Relaxed surfaces of Ge2As2Te5 (P-3m1)

Miller indices refer to the conventional cell with roughly a = 4.1 Å, c = 17.0 Å. A slab's termination, or an adsorbate's site, needn't be the most stable one. Unless it was free, the lattice is the bulk crystal's, which may come from another functional.

A (0001) slab (2 As, 2 Ge and 5 Te atoms), relaxed in r2SCAN+rVV10:
9
Lattice="4.1536 0 0 -2.0768 3.5971 0 0 0 28.0933" pbc="T T F"
Te 2.077 1.199 7.215
As 0 0 8.723
Te 0 2.398 10.587
Ge 2.077 1.199 12.276
Te 0 0 14.047
Ge 0 2.398 15.817
Te 2.077 1.199 17.506
As 0 0 19.371
Te 0 2.398 20.878

A (0001) slab (4 As, 4 Ge and 10 Te atoms), relaxed in r2SCAN+rVV10 with the first 10 atoms held:
18
Lattice="4.1536 0 0 -2.0768 3.5971 0 0 0 44.682" pbc="T T F"
Te 0 0 14.047
Ge 0 2.398 15.824
Te 2.077 1.199 17.555
As 0 0 19.407
Te 0 2.398 20.963
Te 2.077 1.199 23.719
As 0 0 25.275
Te 0 2.398 27.127
Ge 2.077 1.199 28.858
Te 0 0 30.635
Te 2.077 1.199 7.239
As 0 0 8.742
Te 0 2.398 10.604
Ge 2.077 1.199 12.279
Ge 0 2.398 32.403
Te 2.077 1.199 34.078
As 0 0 35.94
Te 0 2.398 37.444
